Relaxed point defects in Ti7TaC8 (Fm-3m)

Each is one defect in a periodic cell, named by the atoms that it adds and removes. Nearby atoms may have rearranged, and its site needn't be the most stable one. Unless it was free, the lattice is the bulk crystal's, which may come from another functional.

One C vacancy (C47Ta6Ti42), relaxed in r2SCAN:
95
Lattice="8.6931 4.3465 -4.3465 4.3465 -8.6931 -4.3465 -8.6931 4.3465 -4.3465" pbc="T T T"
C 2.173 -2.171 -10.865
C 6.52 -2.154 -10.867
Ti 6.52 -0.122 -10.865
Ti 2.156 -0.015 -10.862
C 4.36 0.015 -10.877
C 2.195 2.174 -10.867
Ti 4.223 2.172 -10.866
Ti -2.173 -2.172 -8.816
Ti -4.337 -4.336 -8.682
C -2.184 -4.332 -8.679
Ta -0.011 -4.334 -8.681
C -0.014 -2.163 -8.679
Ti 2.191 -2.17 -8.708
C 4.344 -2.184 -8.69
Ti 6.519 -2.186 -8.683
C 8.696 -2.165 -8.691
Ti 10.849 -2.169 -8.704
C -2.163 -0.013 -8.68
Ti -0.008 -0.009 -8.684
C 2.164 0 -8.693
Ta 4.356 0.011 -8.704
C 6.531 0.013 -8.706
C 0.003 2.165 -8.695
Ti 2.156 2.169 -8.678
C 4.36 2.184 -8.708
Ta 0 4.346 -8.693
C 2.182 4.349 -8.692
C -0.002 6.528 -8.694
Ti 2.179 6.503 -8.703
Ti 6.52 2.172 -8.571
C 6.52 -6.52 -6.501
Ti 2.192 -4.357 -6.517
C -0.014 -4.332 -6.51
C 4.343 -4.344 -6.53
Ti 6.519 -4.336 -6.533
C 8.696 -4.344 -6.512
Ti 0.124 -2.172 -6.521
C 2.152 -2.174 -6.519
Ti 4.362 -2.173 -6.52
C 6.52 -2.173 -6.52
Ti 8.677 -2.173 -6.52
C -4.333 -0.014 -6.509
C -0.014 -0.015 -6.53
Ti 2.191 0.015 -6.523
C 4.344 -0.003 -6.509
Ti 6.519 -0.01 -6.507
C 8.696 -0.002 -6.528
Ti 10.849 0.011 -6.524
Ti -2.173 0.123 -6.521
Ti -4.357 2.191 -6.516
C -2.173 2.154 -6.52
Ti 0.01 2.189 -6.518
C 2.173 2.172 -6.522
Ti 4.337 2.174 -6.505
C 6.52 2.173 -6.539
C -4.344 4.346 -6.531
C 0 4.347 -6.51
Ti 2.178 4.336 -6.521
C 4.344 4.347 -6.528
Ti -2.178 4.357 -6.518
Ti 6.525 4.356 -6.503
Ti -0.01 6.505 -6.52
Ti -0.009 -4.337 -4.356
C -0.014 -2.183 -4.361
Ti 6.519 -2.161 -4.357
Ti -4.337 -0.011 -4.357
C -2.184 -0.015 -4.361
Ta -0.011 -0.012 -4.359
Ti 2.169 2.172 -4.357
C 4.36 -6.53 -4.332
Ta 4.357 -4.357 -4.336
C 2.164 -4.346 -4.347
Ti 2.192 -2.176 -4.336
C 4.343 -2.163 -4.349
C 2.184 0.001 -4.344
Ti 4.346 0 -4.347
C 6.51 0 -4.347
C -4.346 2.164 -4.347
Ti -2.177 2.191 -4.337
C 0.003 2.184 -4.346
C 4.347 2.163 -4.347
Ti 6.524 2.175 -4.336
C -2.163 4.344 -4.348
Ti -0.001 4.347 -4.346
C 2.163 4.347 -4.346
Ta 4.347 4.347 -4.346
C 6.528 4.346 -4.349
Ti 0.011 -2.168 -2.156
C 2.173 -2.173 -2.173
C 0 0 -2.164
Ti 2.169 -0.009 -2.191
Ti -4.336 2.156 -2.179
C -2.173 2.173 -2.174
Ti -0.01 2.17 -2.191
Ti 4.356 2.171 -2.189
